Relaxed surfaces of KAgP2O6 (P21/c)

Miller indices refer to the conventional cell with roughly a = 6.0 Å, b = 13.2 Å, c = 7.5 Å, beta = 94.3°. A slab's termination, or an adsorbate's site, needn't be the most stable one. Unless it was free, the lattice is the bulk crystal's, which may come from another functional.

A (010) slab (4 Ag, 4 K, 24 O and 8 P atoms), relaxed in r2SCAN:
40
Lattice="6.0065 0 0 -0.6145 7.4754 0 0 0 28.0235" pbc="T T F"
O 1.399 6.373 7.76
Ag 3.585 6.101 8.035
O 1.188 2.486 9.102
P 0.714 6.347 9.078
O 5.305 6.826 9.204
O 3.158 4.157 9.386
K 4.686 1.757 9.724
P 1.793 3.664 9.744
O 0.71 4.872 9.709
O 1.631 7.184 10.106
O 1.92 3.416 11.355
K 4.364 5.453 11.742
P 1.504 7.448 11.701
O 0.975 1.099 11.759
O 5.515 3.051 12.05
O 3.456 0.504 12.081
P 0.911 2.612 12.31
O 0.941 6.229 12.342
Ag 3.941 2.291 13.684
O 1.485 2.685 13.686
O 3.908 4.791 14.338
Ag 1.451 5.184 14.339
O 4.451 1.246 15.681
P 4.481 4.863 15.714
O 1.936 6.972 15.943
O -0.123 4.424 15.974
P 3.888 0.027 16.322
K 1.028 2.022 16.282
O 4.417 6.377 16.265
O 3.472 4.06 16.668
O 3.761 0.292 17.917
O 4.682 2.604 18.314
P 3.599 3.811 18.28
K 0.706 5.718 18.299
O 2.234 3.318 18.638
O 0.087 0.65 18.819
P 4.678 1.128 18.945
O 4.204 4.989 18.922
Ag 1.807 1.374 19.988
O 3.993 1.102 20.264

A (110) slab (8 Ag, 8 K, 48 O and 16 P atoms), relaxed in r2SCAN with the first 30 atoms held:
80
Lattice="7.5006 0 0 0.4921 14.4577 0 0 0 26.0986" pbc="T T F"
O 3.221 6.849 11.148
O 5.606 7.564 11.077
O 4.223 13.57 11.21
P 1.706 7.36 11.315
P 0.776 13.983 11.282
O 4.897 4.198 11.366
O 1.66 8.851 11.35
Ag 6.7 9.556 11.499
O 4.944 11.249 11.549
O 3.075 1.449 11.73
Ag 5.535 2.025 12.163
K 2.409 4.027 12.375
O 1.146 6.554 12.437
O 1.193 13.761 12.692
K 2.326 11.031 12.87
K 6.159 5.905 13.229
O 7.291 3.175 13.407
O 7.338 10.382 13.661
K 6.076 12.909 13.724
Ag 2.458 0.454 13.935
O 4.918 1.029 14.369
O 3.541 5.687 14.549
Ag 1.785 7.38 14.599
O 6.825 8.085 14.748
O 3.588 12.739 14.733
P 0.208 2.953 14.816
P 6.779 9.576 14.783
O 4.262 3.366 14.889
O 2.879 9.373 15.021
O 5.264 10.087 14.95
O 7.608 5.802 7.944
K 6.637 8.321 8.065
O 7.797 12.969 8.189
K 6.1 0.924 8.385
O 5.405 3.494 8.939
Ag 3.026 2.931 9.004
O 4.04 8.217 9.135
O 7.429 10.604 9.216
O 3.599 0.795 9.299
P 0.639 5.498 9.282
Ag 2.321 9.891 9.31
P 7.313 12.107 9.276
O 4.757 5.857 9.444
O 1.809 4.612 9.548
O 5.763 12.525 9.494
O 3.366 11.848 9.583
O 0.993 6.951 9.935
P 5.466 4.519 10.016
P 4.445 7.248 10.193
O 6.98 4.98 10.288
O 1.508 0.006 10.361
P 4.533 12.157 10.442
P 3.023 0.431 10.634
O 0.477 12.501 10.708
O 6.627 0.403 10.95
O 1.365 2.075 15.148
O 0.507 4.435 15.391
P 4.97 2.047 15.465
O 6.485 2.473 15.738
P 3.952 4.779 15.656
O 1.505 11.956 15.811
P 4.04 9.688 15.905
P 3.019 12.417 16.083
O 7.491 9.985 16.164
O 5.119 5.088 16.515
O 2.722 4.411 16.605
O 6.676 12.325 16.55
O 3.727 11.079 16.655
O 4.393 1.684 16.8
P 1.172 4.83 16.822
Ag 6.164 7.045 16.789
P 7.846 11.438 16.817
O 1.055 6.332 16.883
O 4.444 8.719 16.963
Ag 5.459 14.005 17.095
O 3.08 13.442 17.16
K 1.893 1.555 17.713
O 0.687 3.967 17.91
K 1.848 8.615 18.034
O 0.876 11.134 18.155
